Relaxed structures: amorphous Sn10Se90

A learned potential made each cell by melting and quenching, and DFT then relaxed it at 0 K.

A cell of the glass, with its volume free (90 Se and 10 Sn atoms), relaxed in r2SCAN+rVV10:
100
Lattice="14.6723 0 0 0 14.6723 0 0 0 14.6723" pbc="T T T"
Se 9.115 13.395 0.079
Se 4.745 4.622 0.203
Se 2.376 0.471 0.298
Se 10.209 6.225 0.349
Se 7.761 6.602 0.338
Se 2.055 11.213 0.343
Se 7.004 12.433 0.44
Se 1.348 3.993 0.994
Se 14.37 5.667 1.304
Se 4.049 13.788 1.448
Se 7.374 1.887 1.51
Se 3.426 9.913 1.697
Sn 14.364 2.19 1.797
Se 11.236 9.35 1.862
Sn 6.272 4.128 2.21
Se 12.609 12.677 2.167
Se 12.216 3.513 2.319
Sn 10.061 12.57 2.341
Se 11.065 7.073 2.375
Se 0.015 8.915 2.642
Se 10.929 1.525 2.697
Se 9.279 10.219 2.994
Se 8.309 5.418 3.194
Se 4.013 0.154 3.517
Se 2.073 9.424 3.64
Sn 13.263 10.752 3.741
Se 4.289 4.693 3.793
Se 0.3 0.871 3.889
Se 8.744 13.953 4.08
Se 7.11 12.26 4.237
Se 5.619 8.693 4.336
Sn 12.519 0.974 4.654
Se 3.654 12.84 4.79
Se 1.728 6.47 4.957
Se 0.602 11.721 5.143
Sn 5.543 6.362 5.269
Se 12.117 7.639 5.431
Se 5.749 2.442 5.535
Se 7.957 5.488 5.506
Se 11.781 9.851 5.697
Se 12.27 3.151 6.052
Se 11.954 13.563 6.061
Se 1.637 4.332 6.157
Se 0.742 8.019 6.378
Se 6.871 0.646 6.541
Se 7.161 11.83 6.578
Se 14.217 13.285 6.607
Sn 5.869 9.441 6.913
Se 3.517 10.726 6.918
Se 2.873 0.62 7.083
Sn 4.939 13.659 7.07
Se 9.706 1.52 7.72
Se 4.669 6.109 7.66
Sn 5.168 3.594 7.784
Se 0.115 4.701 7.844
Se 2.376 8.878 7.866
Se 11.987 2.166 8.128
Se 9.981 5.326 8.328
Se 10.143 7.675 8.563
Se 3.43 2.02 8.886
Se 10.893 10.967 9.02
Se 13.143 11.08 9.159
Se 9.434 14.438 9.198
Se 1.098 6.127 9.431
Se 14.307 0.014 9.483
Se 6.881 3.757 9.704
Se 5.108 13.278 9.692
Se 8.228 8.279 9.805
Se 6.545 11.477 9.844
Se 1.655 13.535 9.832
Se 13.87 8.935 10.04
Se 5.085 9.653 10.329
Se 0.404 2.086 10.395
Se 10.314 4.564 10.497
Se 6.549 1.591 10.624
Se 12.682 4.835 10.649
Se 2.535 4.844 10.923
Se 1.226 9.694 10.912
Se 8.677 0.841 11.184
Se 10.104 11.391 11.361
Se 13.548 2.987 11.865
Se 3.582 6.643 11.926
Se 8.94 8.164 12.035
Se 11.837 14.61 11.993
Se 1.751 12.849 12.066
Se 11.997 12.251 12.296
Se 4.282 10.388 12.405
Se 13.146 7.138 12.574
Se 7.885 6.1 12.739
Se 3.009 0.126 12.805
Se 5.839 3.376 13.195
Sn 1.102 9.288 13.483
Se 2.449 7.112 13.94
Se 7.632 10.425 13.864
Se 13.27 9.069 13.957
Se 5.664 9.221 13.963
Se 11.579 0.641 14.205
Se 12.845 5.407 14.219
Se 6.007 1.339 14.369
Se 13.937 0.423 14.645

A cell of the glass, with its volume free (90 Se and 10 Sn atoms), relaxed in r2SCAN+rVV10:
100
Lattice="14.4684 0 0 0 14.4684 0 0 0 14.4684" pbc="T T T"
Se 11.16 0.985 0.151
Se 3.216 5.398 0.297
Se 7.71 12.902 0.598
Se 5.506 12.247 0.704
Se 10.005 9.889 0.803
Se 0.733 2.274 0.983
Se 6.223 7.178 0.975
Se 1.457 13.303 1.275
Se 11.279 13.437 1.341
Se 4.613 1.889 1.388
Se 8.184 4.291 1.411
Se 13.925 6.013 1.389
Se 0.791 7.945 1.475
Se 12.144 9.221 1.485
Se 10.049 5.693 1.684
Se 2.362 11.299 1.98
Se 6.573 9.064 2.331
Se 8.637 2.268 2.514
Se 3.159 4.907 2.55
Se 0.207 3.461 2.841
Se 12.351 2.785 3.004
Se 5.41 0.745 3.259
Sn 2.036 7.052 3.537
Se 10.338 13.886 3.513
Se 12.033 8.278 3.636
Se 8.476 8.43 3.634
Se 14.136 11.005 3.838
Se 7.093 11.892 3.803
Se 3.86 11.886 3.86
Se 9.503 11.772 4.009
Se 6.244 4.427 4.087
Se 3.566 14.13 4.266
Se 3.786 8.616 4.62
Se 7.944 2.809 4.728
Se 13.937 0.015 5.045
Se 10.799 5.35 4.951
Se 12.217 10.157 5.039
Se 11.896 3.204 5.244
Se 0.368 6.214 5.277
Se 3.11 2.853 5.4
Se 0.541 12.413 5.464
Se 4.803 4.57 5.857
Sn 7.658 8.96 6.005
Se 6.518 11.27 6.011
Se 2.456 9.71 6.247
Se 9.038 5.32 6.473
Se 9.706 0.027 6.55
Sn 12.269 14.262 6.991
Se 1.719 3.218 7.208
Sn 1.235 7.654 7.185
Se 9.848 9.398 7.321
Se 6.364 7.353 7.536
Se 5.942 14.311 7.64
Se 12.602 6.242 8.049
Se 12.522 11.897 7.984
Sn 10.14 6.993 8.102
Se 2.742 13.581 8.133
Se 9.181 1.495 8.338
Se 10.943 3.001 8.32
Se 5.512 1.929 8.618
Se 2.877 6.313 8.644
Se 13.72 8.255 8.67
Se 12.783 1.543 8.824
Sn 2.946 1.57 8.791
Se 5.885 9.218 8.952
Se 6.981 12.996 9.265
Se 1.859 10.382 9.38
Se 0.688 13.696 9.399
Se 10.947 12.583 9.613
Se 8.018 4.452 9.779
Sn 3.57 8.466 9.819
Se 5.841 5.193 10.169
Se 9.284 6.338 10.448
Se 5.158 12.187 10.602
Se 1.279 1.228 10.743
Se 13.013 4.327 10.979
Se 10.183 9.237 11.235
Se 12.318 13.576 11.214
Se 1.997 3.979 11.463
Se 1.016 10.614 11.587
Se 12.72 6.569 11.656
Se 12.38 9.873 11.878
Se 3.935 2.838 12.113
Se 6.575 10.807 12.069
Se 6.261 0.48 12.15
Se 5.401 4.679 12.428
Se 3.643 8.271 12.394
Se 0.364 7.033 12.487
Se 9.799 0.956 12.685
Se 3.012 10.542 12.763
Se 8.38 11.878 12.882
Se 7.756 2.098 12.973
Se 12.184 11.914 12.972
Se 13.159 3.294 13.084
Se 7.063 7.703 13.29
Sn 9.62 8.056 13.509
Se 2.183 13.863 13.54
Sn 0.82 4.709 13.805
Se 10.981 5.918 13.955
Sn 4.658 14.454 14.131

A cell of the glass, with its volume free (90 Se and 10 Sn atoms), relaxed in r2SCAN+rVV10:
100
Lattice="14.6878 0 0 0 14.6878 0 0 0 14.6878" pbc="T T T"
Se 9.277 1.997 0.464
Se 8.466 9.362 0.814
Se 3.776 10.051 0.943
Se 3.281 14.078 0.896
Se 9.964 14.461 0.869
Se 11.975 7.914 1.081
Se 13.587 4.753 1.157
Se 3.431 6.181 1.22
Se 7.137 4.738 1.417
Sn 12.429 0.154 1.514
Se 14.245 8.541 1.458
Se 3.407 3.943 1.862
Se 8.459 11.324 2.063
Se 13.701 12.669 2.104
Se 11.756 5.83 2.199
Se 10.824 11.551 2.448
Se 5.641 3.468 2.647
Se 2.215 9.799 2.706
Se 0.176 4.141 3.027
Sn 7.388 6.646 3.246
Se 0.924 13.585 3.17
Sn 2.581 7.285 3.359
Se 5.816 8.67 3.412
Se 12.522 1.619 3.603
Se 9.686 7.828 3.621
Se 6.345 14.32 3.618
Se 8.94 2.326 4.238
Se 6.028 12.052 4.181
Se 10.382 13.009 4.257
Se 0.581 6.012 4.367
Se 12.987 8.691 4.604
Sn 14.497 0.537 4.827
Se 3.774 11.95 4.816
Se 14.226 10.65 4.946
Se 4.45 7.623 5.083
Se 9.16 4.456 5.178
Se 1.772 2.145 5.281
Se 6.974 5.35 5.419
Se 9.549 11.576 5.893
Se 9.321 7.739 6.008
Sn 6.82 0.3 6.063
Se 9.315 0.925 6.14
Se 1.3 9.951 6.315
Se 5.346 2.392 6.421
Sn 11.565 8.719 6.733
Se 3.555 13.368 6.713
Se 13.699 13.77 6.75
Se 2.263 6.815 7.098
Se 1.28 3.199 7.424
Se 11.265 11.149 7.456
Se 3.087 4.579 7.759
Se 6.618 13.219 7.915
Se 4.811 9.508 8.033
Se 12.28 2.653 8.068
Se 13.956 5.994 8.345
Se 8.243 3.522 8.42
Se 0.848 10.717 8.527
Sn 3.272 11.565 8.547
Se 8.865 13.287 8.548
Se 4.764 2.024 8.637
Sn 13.724 0.632 8.781
Se 8.6 8.93 8.842
Se 3.382 7.887 8.919
Se 12.636 7.85 8.914
Se 7.077 7.173 9.192
Se 12.957 4.292 9.633
Se 6.953 2.062 9.688
Se 8.691 5.466 9.655
Se 1.373 0.737 9.904
Se 11.981 14.278 10.371
Se 12.552 12.036 10.542
Se 9.942 9.048 10.786
Se 8.885 14.129 10.843
Se 6.148 11.42 10.881
Se 3.882 12.109 10.976
Se 1.674 6.067 11.199
Se 6.744 13.67 11.538
Se 0.969 13.741 11.578
Se 2.889 4.178 11.861
Se 6.544 4.796 11.967
Se 4.17 1.203 12.087
Se 9.16 10.871 12.051
Se 14.325 6.065 12.412
Se 10.895 5.947 12.473
Se 1.947 9.356 12.481
Se 7.383 6.87 12.668
Se 13.24 11.878 12.844
Se 9.742 2.422 12.885
Se 11.653 3.775 13.052
Se 12.365 9.73 13.148
Se 4.638 4.614 13.372
Sn 2.154 0.409 13.468
Se 7.452 10.124 13.487
Sn 14.556 8.367 13.576
Se 13.257 1.067 13.938
Se 5.663 1.381 13.899
Se 9.199 6.372 14.066
Se 2.369 11.064 14.064
Se 0.562 2.193 14.443
Se 5.444 13.859 14.648

A cell of the glass, with its volume free (90 Se and 10 Sn atoms), relaxed in r2SCAN+rVV10:
100
Lattice="14.6592 0 0 0 14.6592 0 0 0 14.6592" pbc="T T T"
Se 13.344 10.195 0.358
Se 2.384 2.895 0.521
Sn 9.416 4.579 0.533
Sn 2.45 6.648 0.561
Sn 9.996 8.369 0.793
Se 12.527 8.077 1
Se 12.322 13.862 1.002
Se 7.408 3.135 1.157
Se 8.131 14.094 1.206
Se 5.979 8.081 1.341
Se 13.26 4.445 1.35
Se 9.247 10.655 1.722
Se 2.731 4.602 2.107
Se 1.683 10.113 2.103
Se 0.937 7.919 2.242
Se 2.751 13.265 2.236
Se 14.044 2.427 2.316
Se 9.599 6.345 2.376
Se 4.567 8.033 3.225
Se 6.394 12.348 3.277
Se 4.788 14 3.269
Se 10.484 0.467 3.59
Se 3.531 10.067 3.639
Se 10.636 2.833 3.674
Sn 8.057 3.198 3.676
Se 9.636 10.377 4.025
Se 2.192 1.463 4.193
Se 6.547 5.165 4.413
Se 4.746 3.643 4.53
Sn 0.303 3.16 4.638
Se 7.58 9.398 4.671
Se 0.064 5.736 4.943
Se 2.217 6.628 4.94
Se 7.273 1.185 5.124
Se 11.08 7.577 5.074
Se 0.771 12.604 5.31
Se 6.261 11.179 5.418
Se 11.171 14.087 5.602
Se 11.712 5.536 5.997
Se 12.781 10.76 5.976
Se 13.138 2.34 6.248
Se 0.566 10.477 6.166
Se 5.647 2.428 6.341
Se 9.238 12.994 6.279
Se 9.698 4.391 6.601
Sn 2.501 0.812 6.683
Se 11.486 9.112 6.896
Se 3.272 6.244 7.052
Se 4.679 14.136 7.219
Se 4.145 8.485 7.323
Se 0.52 13.951 7.278
Se 1.886 3.226 7.464
Se 7.014 6.833 7.544
Se 7.858 8.982 7.94
Se 3.856 12.067 7.857
Se 14.379 2.718 8.295
Se 8.538 14.091 8.295
Se 8.688 5.414 8.437
Se 14.655 6.032 8.542
Se 1.013 8.219 8.93
Se 11.506 2.11 9.424
Se 12.538 6.208 9.357
Se 8.012 12.169 9.495
Se 4.599 8.638 9.605
Se 13.977 9.602 9.681
Se 12.245 12.77 9.85
Se 4.328 4.809 9.964
Se 6.205 1.692 10.163
Se 2.367 0.934 10.274
Se 8.013 8.908 10.304
Se 3.785 12.198 10.266
Se 2.901 10.044 10.447
Se 10.358 8.985 10.48
Sn 10.203 11.544 10.779
Se 10.749 3.768 10.931
Sn 12.041 0.291 11.183
Se 1.018 2.742 11.176
Se 6.214 5.346 11.191
Se 4.401 0.565 11.293
Se 12.571 5.11 11.486
Se 7.111 3.107 11.728
Se 13.431 8.668 11.749
Sn 2.827 4.376 12.014
Se 9.816 0.518 12.411
Se 14.113 0.51 12.699
Se 6.642 13.088 12.69
Se 8.989 5.796 12.916
Se 1.318 6.218 12.948
Se 10.103 11.233 13.332
Se 0.235 9.616 13.376
Se 3.258 11.873 13.498
Se 8.248 7.914 13.595
Se 4.263 3.23 13.794
Se 13.524 13.14 13.753
Se 5.54 11.429 13.894
Se 6.77 0.283 14.155
Se 4.422 7.91 14.21
Sn 10.15 13.568 14.36
Se 11.723 3.547 14.517
Se 2.912 13.884 14.656

A cell of the glass, with its volume free (90 Se and 10 Sn atoms), relaxed in r2SCAN+rVV10:
100
Lattice="14.5583 0 0 0 14.5583 0 0 0 14.5583" pbc="T T T"
Sn 13.465 4.276 0.017
Se 0.527 13.071 0.048
Se 1.118 2.948 0.098
Se 10.422 6.241 0.104
Se 13.358 10.031 0.289
Sn 9.072 9.717 0.568
Se 2.527 14.156 0.797
Se 10.167 0.706 0.958
Se 5.618 12.835 1.055
Se 4.881 2.219 1.446
Se 10.17 3.073 1.441
Se 0.865 10.087 1.451
Se 6.269 5.514 1.553
Se 12.244 11.649 1.57
Se 7.17 1.528 1.704
Se 10.558 7.948 1.723
Se 12.266 3.712 2.235
Se 2.472 6.112 2.186
Se 7.63 12.857 2.265
Se 13.465 0.247 2.469
Se 6.749 7.62 2.519
Se 4.008 10.186 2.819
Se 8.123 10.625 2.785
Se 13.326 6.977 2.907
Sn 1.371 0.026 3.036
Se 0.508 5.404 3.279
Sn 14.245 9.275 3.618
Se 11.924 10.47 3.615
Se 7.663 2.067 3.959
Sn 4.373 2.367 3.968
Se 8.295 7.308 4.231
Se 3.869 12.057 4.211
Se 3.747 8.394 4.344
Se 1.89 2.122 4.447
Se 12.88 1.126 4.612
Se 5.08 4.742 4.626
Se 1.575 12.511 4.575
Se 6.031 0.73 5.045
Se 11.024 4.26 5.528
Se 10.267 13.506 5.597
Se 13.213 5.101 5.709
Se 3.092 5.3 5.773
Se 0.974 9.074 5.849
Se 10.989 8.488 5.924
Se 12.651 13.774 5.892
Se 5.399 9.045 5.963
Se 6.806 7.183 6.119
Se 9.16 9.894 6.508
Se 3.127 14.47 6.876
Se 14.517 3.643 7.015
Se 7.607 3.558 7.275
Se 13.925 10.115 7.251
Se 9.9 11.966 7.302
Se 12.35 8.475 7.833
Sn 10.062 4.165 7.936
Se 4.019 5.926 7.885
Se 4.196 1.716 7.988
Se 5.975 12.429 8.098
Se 11.512 2.013 8.157
Se 3.204 8.119 8.206
Se 3.479 12.628 8.322
Se 0.503 5.159 8.744
Se 6.548 10.37 8.795
Se 0.261 13.458 9.005
Se 9.37 6.379 9.137
Se 8.387 0.454 9.341
Se 7.557 2.679 9.459
Se 2.739 2.304 9.732
Se 13.123 12.045 9.723
Se 13.093 5.503 9.939
Se 1.785 7.893 10.097
Se 6.546 13.821 10.053
Se 11.969 1.042 10.286
Se 10.349 10.077 10.297
Se 11.17 13.426 10.346
Se 5.842 7.03 10.744
Se 4.714 4.959 10.825
Se 4.337 11.001 11.105
Se 13.544 3.531 11.237
Se 10.12 6.507 11.342
Sn 1.461 13.656 11.303
Se 11.514 8.46 11.442
Se 3.316 0.888 11.518
Sn 3.861 8.506 11.472
Se 8.842 11.242 11.781
Se 7.823 4.224 12.575
Se 2.498 11.641 12.564
Se 11.843 3.305 12.84
Se 5.484 3.973 12.859
Se 14.129 14.382 12.898
Se 2.359 4.089 12.985
Se 7.137 0.684 13.196
Se 9.498 0.61 13.275
Se 6.331 13.023 13.379
Se 7.414 8.611 13.515
Se 10.197 11.522 13.676
Se 14.02 6.66 13.801
Se 3.479 8.313 13.982
Sn 7.877 6.185 14.228
Sn 1.956 6.299 14.242

A cell of the glass, with its volume free (90 Se and 10 Sn atoms), relaxed in r2SCAN+rVV10:
100
Lattice="14.6287 0 0 0 14.6287 0 0 0 14.6287" pbc="T T T"
Se 14.476 2.144 0.011
Se 1.204 4.108 0.073
Se 3.671 1.833 0.176
Se 14.206 5.86 0.201
Se 8.934 2.395 0.304
Se 11.329 2.249 0.514
Se 11.275 6.986 0.511
Se 2.69 10.429 0.706
Se 8.63 11.803 0.82
Se 10.649 9.205 0.891
Se 4.399 5.762 1.182
Se 4.784 9.458 1.317
Se 13.971 12.03 1.259
Se 0.813 0.726 1.553
Se 0.352 7.502 1.709
Se 2.913 12.513 1.759
Se 8.484 3.962 1.935
Se 12.051 13.21 1.865
Se 5.471 0.494 2.416
Se 7.696 7.882 2.379
Se 8.863 13.457 2.493
Se 11.329 5.956 2.628
Se 4.026 7.705 2.63
Se 6.835 13.589 3.641
Se 0.608 3.755 3.707
Sn 13.332 7.216 3.687
Se 8.188 9.767 3.673
Se 13.355 2.383 3.865
Se 8.649 2.811 4.018
Sn 6.136 2.385 4.067
Se 5.094 4.782 4.093
Se 1.297 9.821 4.446
Sn 6.87 6.602 4.483
Se 12.209 9.401 4.489
Se 11.752 3.85 4.838
Se 10.817 0.326 4.903
Se 0.243 11.904 4.905
Se 1.974 13.456 5.08
Se 2.197 2.818 5.172
Sn 9.884 8.643 5.275
Se 9.173 6.197 5.608
Se 14.566 6.332 5.799
Se 12.738 14.132 5.978
Se 5.595 8.055 6.185
Se 5.158 1.69 6.343
Sn 0.559 8.668 6.627
Se 9.804 1.394 6.715
Se 5.726 12.357 6.733
Se 11.448 3.143 7.031
Se 11.771 12.405 7.224
Se 1.362 3.103 7.339
Se 2.388 13.961 7.335
Se 6.023 3.627 7.389
Se 9.379 9.774 7.532
Se 7.17 13.95 7.625
Se 1.996 5.233 8.134
Sn 7.305 8.377 8.07
Se 13.27 9.617 8.077
Se 3.84 12.271 8.12
Se 11.994 6.138 8.312
Se 2.583 8.574 8.266
Se 7.488 2.611 8.919
Se 7.757 6.151 9.274
Se 13.454 7.664 9.378
Se 8.02 12.562 9.417
Se 12.839 1.196 9.501
Sn 11.587 13.581 9.509
Se 5.74 9.638 9.747
Se 1.516 10.096 9.843
Se 3.51 4.628 9.888
Sn 10.157 6.471 10.084
Se 6.064 1.376 10.29
Se 4.427 6.938 10.372
Se 9.293 14.159 10.535
Se 2.416 1.047 10.692
Se 1.348 13.624 10.802
Se 0.712 2.758 10.856
Se 12.604 11.675 10.889
Se 10.446 8.742 11.281
Se 9.917 2.789 11.388
Se 7.161 10.346 11.556
Se 11.967 1.666 11.666
Se 5.889 3.112 11.943
Se 2.028 4.307 11.949
Se 2.475 10.024 11.926
Se 10.341 4.961 12.164
Se 5.639 6.585 12.288
Se 8.397 8.598 12.446
Se 13.603 8.786 12.575
Se 4.24 13.034 12.627
Se 11.196 11.895 12.802
Se 0.394 13.487 12.943
Se 1.203 8.277 13.006
Se 7.812 12.955 13.598
Se 3.679 6.509 13.74
Se 5.864 1.915 13.934
Sn 2.497 14.133 14.346
Sn 12.646 10.395 14.358
Se 5.603 12.643 14.497
Se 11.611 14.618 14.56
